Relaxed point defects in Zr5Ga5Sn3In7 (F222)

Each is one defect in a periodic cell, named by the atoms that it adds and removes. Nearby atoms may have rearranged, and its site needn't be the most stable one. Unless it was free, the lattice is the bulk crystal's, which may come from another functional.

One interstitial H atom (Ga15HIn21Sn9Zr15), relaxed in r2SCAN with the lattice free:
61
Lattice="-0.0041 -0.0028 -9.6452 8.7821 0.0137 -14.4641 -17.5878 -14.6894 43.3918" pbc="T T T"
Ga 5.86 -0.001 -14.491
In 4.395 -1.512 -12.076
Zr 2.934 -2.886 -9.666
Ga 2.933 0.005 -9.67
Zr 5.863 0.004 -9.665
In 1.475 -4.425 -7.269
In 1.468 -1.52 -7.255
Sn 4.398 -1.438 -7.254
Ga 2.933 -2.968 -4.847
Zr 0.004 -2.908 -4.846
Ga 0.004 -0.022 -4.849
Zr 2.931 0.001 -4.846
In -1.459 -4.439 -2.422
In 1.47 -4.38 -2.428
In -1.458 -1.532 -2.432
Sn 1.47 -1.439 -2.436
Zr 0.032 -5.964 -0.02
Ga 0.01 -2.984 -0.019
Zr -2.919 -2.907 -0.021
Zr 0.008 -0.005 -0.024
Sn -1.461 -7.349 2.38
In -4.38 -4.428 2.381
In -1.454 -4.404 2.389
Sn -1.457 -1.459 2.385
Ga -2.956 -8.854 4.78
Zr -2.918 -5.911 4.796
Ga -0.005 -5.812 4.829
Ga -2.918 -2.983 4.802
Sn -4.398 -7.334 7.192
In -1.466 -7.35 7.197
In -4.379 -4.395 7.214
Ga -5.874 -8.869 9.646
Zr -2.962 -8.768 9.612
Zr -5.832 -5.896 9.638
Ga -2.916 -5.829 9.62
In -4.423 -10.252 12.038
Sn -7.315 -7.338 11.974
In -4.385 -7.339 12.037
Ga -8.935 -8.998 14.289
Ga -5.879 -11.703 14.436
Zr -5.926 -8.742 14.443
Ga -5.816 -5.795 14.406
H -7.738 -7.769 14.928
In -7.34 -13.16 16.85
In -7.353 -10.248 16.839
In -4.428 -10.28 16.85
In -7.3 -7.322 17.028
Ga -8.802 -11.717 19.242
Zr -5.872 -11.779 19.259
Zr -8.81 -8.795 19.258
In -10.299 -10.29 21.613
In -10.267 -13.184 21.67
Sn -7.339 -13.237 21.669
In -7.349 -10.289 21.66
Zr -8.799 -11.806 24.079
Ga -11.735 -11.716 24.074
Sn -10.268 -13.25 26.492
In -13.197 -13.172 26.49
In -10.275 -10.303 26.498
Zr -11.741 -11.798 28.903
Sn -13.194 -13.245 31.309
